Relaxed surfaces of MgTi3N4 (Cmmm)

Miller indices refer to the conventional cell with roughly a = 6.0 Å, b = 8.5 Å, c = 3.0 Å. A slab's termination, or an adsorbate's site, needn't be the most stable one. Unless it was free, the lattice is the bulk crystal's, which may come from another functional.

A (201) slab with Mg3N4Ti beyond the crystal's formula (12 Mg, 40 N and 28 Ti atoms), relaxed in r2SCAN:
80
Lattice="8.4853 0 0 0 8.4798 0 0 0 27.4279" pbc="T T F"
N 4.176 0.013 9.42
N 8.402 4.138 9.359
Mg 2.094 4.242 9.399
Mg 8.482 6.349 9.397
Mg 6.35 8.468 9.409
N 0.071 0.079 9.484
N 2.141 2.069 9.494
N 6.351 2.158 9.488
N 4.291 4.225 9.479
N 6.287 6.297 9.478
N 2.193 6.419 9.486
Ti 4.247 2.115 9.626
Ti 8.484 2.128 9.608
Ti 6.399 4.235 9.594
Ti 4.251 6.343 9.62
Ti 2.153 8.472 9.597
N 6.337 4.235 11.519
N 2.103 8.476 11.533
N 0.011 2.113 11.573
N 4.251 2.12 11.569
Ti 2.114 2.171 11.643
N 2.151 4.238 11.61
Ti 4.227 4.242 11.595
Mg 0.002 4.267 11.567
Ti 2.07 6.317 11.623
N 4.247 6.342 11.571
N 0.003 6.378 11.608
Ti 6.44 6.433 11.64
Ti 8.475 8.443 11.605
Mg 4.252 8.464 11.617
N 6.396 8.472 11.607
Ti 6.398 2.035 11.657
Mg 2.142 0 13.714
Ti 6.384 0 13.714
N 8.472 0.006 13.66
N 2.144 2.113 13.729
N 6.384 2.118 13.729
Ti 0.047 2.175 13.735
Ti 4.238 2.17 13.666
N 0.035 4.238 13.735
Ti 2.142 4.24 13.714
N 4.249 4.242 13.693
Mg 6.384 4.24 13.714
Ti 4.236 6.305 13.693
N 2.14 6.366 13.699
N 6.384 6.362 13.699
Ti 0.046 6.309 13.762
N 4.296 8.473 13.768
Mg 0.032 0.015 15.81
Ti 4.294 0.037 15.823
N 6.373 0.008 15.82
Ti 6.329 2.047 15.787
N 4.28 2.102 15.82
Ti 2.214 2.163 15.804
Ti 0.056 4.237 15.833
N 2.132 4.242 15.818
Ti 2.169 6.308 15.785
Ti 6.371 6.444 15.771
N 2.181 0.004 15.895
N 0.037 2.138 15.857
Mg 4.281 4.212 15.861
N 6.432 4.245 15.909
N 0.033 6.359 15.859
N 4.273 6.367 15.855
Ti 2.13 0.008 17.831
Ti 0.033 2.136 17.808
Ti 6.37 4.245 17.834
Ti 0.036 6.365 17.802
Ti 4.285 6.351 17.82
N 2.091 2.061 17.942
N 8.477 4.255 17.949
N 6.418 6.322 17.94
N 2.142 6.411 17.934
N 4.213 8.401 17.944
Mg 6.418 0.012 18.019
Mg 4.287 2.131 18.03
N 6.482 2.183 17.95
Mg 2.189 4.238 18.029
N 0.107 8.467 18.008
N 4.366 4.342 18.069

A (201) slab (5 Mg, 20 N and 15 Ti atoms), relaxed in r2SCAN:
40
Lattice="5.9981 0 0 0.0039 5.9981 0 0 0 23.2555" pbc="T T F"
Mg 1.475 1.474 7.31
N 5.947 5.943 7.319
N 3.025 3.023 7.383
N 5.958 3.024 7.38
N 3.028 5.957 7.38
Ti 4.485 1.494 7.52
Ti 1.497 4.484 7.52
Ti 4.514 4.511 7.501
N 4.476 4.473 9.44
Ti 2.957 0.043 9.529
N 1.513 1.512 9.525
N 4.494 1.503 9.496
Ti 0.045 2.957 9.529
Ti 2.982 2.98 9.514
N 1.506 4.493 9.496
Mg 5.997 5.993 9.52
N 3 0.009 11.628
Ti 1.505 1.504 11.628
Ti 4.504 1.504 11.628
N 0.011 3 11.628
N 2.987 2.985 11.595
Ti 1.507 4.503 11.628
Mg 4.506 4.503 11.628
N 0.024 0.024 11.661
Ti 0.029 0.029 13.741
Ti 2.965 0.052 13.726
N 1.497 1.496 13.73
Ti 0.054 2.965 13.726
Mg 3.016 3.014 13.736
N 4.515 1.506 13.76
N 1.509 4.514 13.76
N 4.537 4.534 13.816
Ti 4.524 1.514 15.735
Ti 1.517 4.523 15.735
Ti 4.499 4.496 15.755
Mg 1.536 1.535 15.945
N 3.065 3.063 15.936
N 5.985 3.05 15.876
N 3.054 5.983 15.876
N 5.987 5.983 15.873

A (201) slab with MgN4Ti beyond the crystal's formula (10 Mg, 40 N and 28 Ti atoms), relaxed in r2SCAN:
78
Lattice="8.4853 0 0 0 8.4798 0 0 0 23.2555" pbc="T T F"
N 8.411 0.025 7.317
N 4.109 4.052 7.253
Mg 6.243 4.319 7.277
Mg 2.155 8.423 7.308
N 2.072 2.148 7.423
N 6.371 2.086 7.397
N 0.007 4.234 7.397
N 4.321 0.152 7.464
Ti 4.282 2.135 7.526
Ti 8.452 2.102 7.51
Ti 2.227 4.245 7.455
N 1.961 6.286 7.495
Ti 8.479 6.326 7.525
N 6.488 6.444 7.482
Ti 6.352 8.421 7.489
N 2.102 4.23 9.425
Mg 4.24 4.304 9.446
Ti 2.204 6.38 9.439
Ti 4.225 8.411 9.425
N 6.322 8.464 9.438
Ti 2.134 2.091 9.496
N 4.239 2.114 9.509
N 8.483 2.12 9.469
Ti 6.348 2.181 9.524
N 6.368 4.24 9.518
Ti 8.451 4.246 9.481
Ti 6.281 6.322 9.471
N 8.48 6.327 9.498
Mg 0.005 8.452 9.504
N 2.166 8.467 9.539
N 4.23 6.401 9.611
Ti 2.128 0 11.628
N 4.209 0.015 11.596
Mg 6.371 0 11.628
N 2.131 2.095 11.629
Ti 4.265 2.147 11.622
N 6.374 2.13 11.641
Ti 8.473 2.137 11.557
Mg 2.128 4.24 11.628
Ti 6.371 4.24 11.628
N 8.463 4.241 11.591
N 6.368 6.35 11.614
Ti 8.476 6.333 11.633
N 2.125 6.385 11.626
N 4.278 4.239 11.665
Ti 4.268 6.343 11.698
N 0.047 8.465 11.659
N 0.026 2.079 13.645
N 2.09 0.013 13.717
N 6.374 4.24 13.737
Ti 6.393 6.299 13.732
N 0.018 6.366 13.747
Mg 4.251 0.028 13.752
N 6.42 0.015 13.817
Ti 0.031 0.069 13.831
Ti 2.053 2.1 13.817
N 4.262 2.153 13.757
Ti 6.461 2.158 13.785
Mg 0.017 4.176 13.809
Ti 4.29 4.234 13.775
N 2.155 4.25 13.83
Ti 2.122 6.388 13.759
N 4.258 6.36 13.787
Ti 4.263 2.153 15.73
Ti 8.459 6.345 15.73
Ti 4.289 6.378 15.745
Ti 6.389 0.059 15.766
N 6.253 2.036 15.774
N 2.295 2.194 15.76
Ti 2.029 4.235 15.8
N 2.184 6.332 15.833
N 8.42 8.328 15.791
Mg 2.101 0.056 15.947
N 4.25 4.246 15.859
N 6.371 6.393 15.858
N 4.33 8.455 15.938
Mg 6.498 4.161 15.978
N 0.147 4.428 16.003
